Tetragonal Fr2NbSeI4Cl from first principles

This crystal was derived from Fr2NbSeBr5 (I4mm; itself a constructed crystal) by replacing Br by Cl, then replacing 80% of the Cl by I in an ordered pattern.

How was it computed?
r2SCAN: meta-GGA DFT, gave the structure
HSE06: hybrid DFT, at the r2SCAN geometry
PBEsol: plane-wave DFT, relaxed for itself

Computing times, on virtual CPUs of a shared Intel Xeon server
Method | k-points | One run
r2SCAN | 5×5×5 | 3.5 min on 1 CPU
PBEsol | 5×5×5 | 1.8 min on 1 CPU
HSE06 | 3×3×3 | 2 min on 2 CPUs
One run is the wall time to compute the 9-atom cell from scratch, at fixed geometry with those k-points, plus any analysis of its bands, orbitals and charges, which differs between methods.

Spin-orbit coupling is left out of the properties listed below, though the crystal holds I. The formation energy's elemental references include the I2 molecule.

What does the calculation predict?
Band gap (eV): r2SCAN gives 1.11, HSE06 gives 1.71, PBEsol gives 0.68
Formation energy (eV/atom): r2SCAN gives −1.373, PBEsol gives −1.202
Volume per atom (Å³): r2SCAN gives 42.47, PBEsol gives 39.16
Harmonic-mean electron mass (m_e): r2SCAN gives 1.056

In r2SCAN the gap is nearly direct; the valence edge is mainly I p; the conduction edge is mainly Nb d.

What is known of its stability?
At 0 K, r2SCAN finds a vibration that is very soft or unstable. Its r2SCAN energy of mixing from Fr2NbSeCl5 and Fr2NbSeI5 in the I4mm structure is +15 meV/atom.

Where are the atoms?
The crystal is tetragonal (I4mm). Its primitive cell in POSCAR format:
Fr2NbSeI4Cl
1.0
5.7296 0 5.7755
5.7296 0 -5.7755
-5.7296 5.7755 0
Se Cl I Nb Fr
1 1 4 1 2
Direct
0.0276 0.0276 0
0.4515 0.4515 0
0.4958 0.4958 0.4899
0.4958 0.0059 0
0.0059 0.0059 0.5101
0.0059 0.4958 0
0.2301 0.2301 0
0.5001 0.0001 0.5
0.0001 0.5001 0.5